Relaxed structures: In0.75Ga0.25As0.6875P0.3125/In0.375Al0.625As0.75P0.25 on InP(001)

Each layer is strained to the substrate's lattice, and an alloy is one quasirandom cell.

A superlattice of the two layers (Al13As37Ga5In30P11), relaxed in r2SCAN:
96
Lattice="8.3226 0 0 0 8.3226 0 0 0 34.7495" pbc="T T T"
Ga 4.132 0.023 0.708
In 0.024 0.027 0.773
In 0.086 4.129 0.847
In 4.091 4.132 0.764
As 2.206 0.018 2.234
As 6.115 0.027 2.15
As 6.218 4.14 2.245
P 2.123 4.142 2.339
In 6.169 6.266 3.73
In 2.156 2.103 3.831
In 6.181 2.061 3.782
In 2.157 6.219 3.769
As 8.31 6.238 5.193
As 8.303 2.096 5.266
As 4.18 6.232 5.422
As 4.201 2.1 5.469
In 8.295 8.299 6.747
Ga 4.225 4.183 6.821
In 8.242 4.198 6.81
Ga 4.185 8.313 6.757
As 2.179 0.008 8.122
As 2.184 4.155 8.166
As 6.137 8.236 8.222
P 6.113 4.26 8.265
Ga 6.124 6.224 9.634
In 2.14 2.057 9.707
In 6.182 2.107 9.669
In 2.173 6.266 9.671
As 8.206 6.241 10.95
P 8.313 2.083 11.05
P 4.265 6.334 11.129
P 4.175 1.983 11.223
In 8.289 0.012 12.507
In 0.011 4.151 12.502
In 4.163 4.183 12.526
Ga 4.205 8.3 12.512
P 2.079 4.177 13.947
As 2.181 8.298 13.922
As 6.255 4.169 14.047
As 6.148 8.311 14.014
In 2.109 2.128 15.429
In 2.094 6.187 15.47
In 6.221 2.079 15.563
In 6.23 6.239 15.603
As 0.043 2.163 17.03
As 4.122 2.179 17.077
As 4.112 6.144 17.116
As 0.049 6.159 17.089
In 0.083 0.022 18.519
In 4.08 0.016 18.529
Al 0.027 4.139 18.478
Al 4.137 4.144 18.514
As 6.25 4.154 19.802
As 2.076 4.062 19.889
As 6.244 8.321 19.946
P 2.08 0.089 20.07
Al 2.083 2.066 21.363
In 6.238 2.105 21.438
In 2.083 6.236 21.395
In 6.24 6.21 21.432
As 0.13 2.075 22.844
As 4.03 2.076 22.864
As 0.014 6.25 22.971
As 4.147 6.249 22.99
Al 0.075 0.035 24.248
Al 0.043 4.129 24.191
Al 4.117 4.129 24.222
Al 4.082 0.035 24.28
As 6.258 0.109 25.509
As 6.257 4.048 25.451
P 2.059 0.004 25.623
As 2.064 4.163 25.574
Al 2.033 2.069 26.887
Al 6.299 2.105 26.925
In 6.288 6.216 26.927
Al 2.032 6.257 26.897
P 0.021 2.174 28.191
As 4.153 2.167 28.17
P 0.129 6.155 28.303
As 4.039 6.164 28.291
In 0.073 0.037 29.62
Al 0.057 4.131 29.586
Al 4.121 4.126 29.639
In 4.098 0.044 29.692
As 6.254 4.156 30.888
As 2.084 4.037 31.035
As 6.268 8.317 31.09
P 2.061 0.111 31.184
Al 2.083 2.051 32.519
In 6.243 2.127 32.55
In 2.083 6.25 32.492
In 6.242 6.184 32.55
As 4.051 2.005 33.99
As 0.117 2.108 33.96
As 0.023 6.209 34.059
As 4.14 6.314 34.085
